Relaxed structures: Fm-3m Ar(110) on P2/c ScTaO4(110)

2 cells of Ar(110) on 1 of ScTaO4(110), with [001] along [001]; the film is strained by +1.8% and −1.5% in the plane and +0.5% along its normal. The learned potential PET-MAD placed the film on the substrate, for up to three pairs of terminations. DFT then relaxed up to 6 Å on each side of the interface, with the rest of the substrate held and the rest of the film rigid, and the same atoms of each slab alone.

The interface (Ar20O40Sc10Ta10), relaxed in r2SCAN+rVV10:
80
Lattice="5.1084 0 0 -0.1221 7.4342 0 0 0 51.84" pbc="T T F"
O 1.364 0.898 6.786
O 1.822 4.347 6.85
Sc 1.596 6.354 7.42
Ta 1.345 2.64 7.53
O 4.725 3.022 7.943
O 3.352 6.916 8.041
O 2.232 2.359 9.164
O 0.611 6.033 9.177
Sc 4.025 3.192 9.814
Ta 4.027 6.923 9.766
O 4.88 1.213 10.014
O 3.115 5.03 10.049
O 2.382 7.325 10.819
O 0.668 3.717 10.865
Sc 1.496 1.682 11.079
Ta 1.472 5.409 11.08
O 4.951 6.382 11.61
O 3.219 2.675 11.734
O 2.223 5.328 12.808
O 0.537 1.627 12.908
Ta 4.014 2.616 13.444
Sc 3.953 6.332 13.444
O 4.777 4.335 13.648
O 3.092 0.713 13.681
O 2.383 2.98 14.507
O 0.575 6.793 14.54
Ta 1.46 1.078 14.745
Sc 1.399 4.796 14.744
O 4.937 2.066 15.28
O 3.13 5.8 15.38
O 2.223 0.995 16.474
O 0.415 4.729 16.574
Sc 3.953 1.999 17.11
Ta 3.892 5.717 17.109
O 4.777 0.002 17.314
O 2.97 3.815 17.347
O 0.575 2.46 18.206
O 2.261 6.082 18.173
Sc 1.399 0.463 18.41
Ta 1.338 4.179 18.41
O 4.815 5.168 18.946
O 3.129 1.467 19.046
O 2.131 4.117 20.123
O 0.4 0.411 20.245
Ta 3.876 1.378 20.779
Sc 3.858 5.106 20.777
O 4.684 3.068 20.988
O 2.845 6.894 21.033
O 2.229 1.759 21.802
O 0.473 5.576 21.839
Sc 1.324 3.601 22.043
Ta 1.202 7.305 22.084
O 4.73 0.746 22.681
O 3.121 4.424 22.704
O 1.885 7.31 23.809
O 0.608 3.764 23.907
Ta 3.993 4.143 24.342
Sc 3.755 0.428 24.456
O 3.523 2.433 25.02
O 3.976 5.881 25.093
Ar 1.462 0.487 27.193
Ar 1.398 4.217 27.302
Ar 4.01 2.342 29.236
Ar 3.952 6.058 29.243
Ar 1.499 0.465 31.097
Ar 1.441 4.176 31.108
Ar 4.059 0.859 33.55
Ar 3.998 4.576 33.55
Ar 1.474 2.717 35.39
Ar 1.413 6.434 35.39
Ar 4.059 0.859 37.23
Ar 3.998 4.576 37.23
Ar 1.474 2.717 39.071
Ar 1.413 6.434 39.071
Ar 4.051 0.845 41.085
Ar 3.99 4.562 41.085
Ar 1.44 2.694 42.999
Ar 1.379 6.411 42.999
Ar 4.019 0.853 44.927
Ar 3.958 4.57 44.927

The strained slab of Fm-3m Ar(110) alone (Ar20), relaxed in r2SCAN+rVV10:
20
Lattice="5.1084 0 0 -0.1221 7.4342 0 0 0 32" pbc="T T F"
Ar 1.508 0.503 7.138
Ar 1.435 4.226 7.134
Ar 4.037 2.34 9.054
Ar 3.973 6.062 9.065
Ar 1.526 0.5 10.97
Ar 1.459 4.22 10.973
Ar 4.076 0.751 13.489
Ar 4.015 4.468 13.489
Ar 1.491 2.61 15.329
Ar 1.43 6.327 15.329
Ar 4.076 0.751 17.169
Ar 4.015 4.468 17.169
Ar 1.491 2.61 19.009
Ar 1.43 6.327 19.009
Ar 4.068 0.737 21.024
Ar 4.007 4.454 21.024
Ar 1.457 2.587 22.938
Ar 1.396 6.304 22.938
Ar 4.037 0.746 24.866
Ar 3.976 4.463 24.866
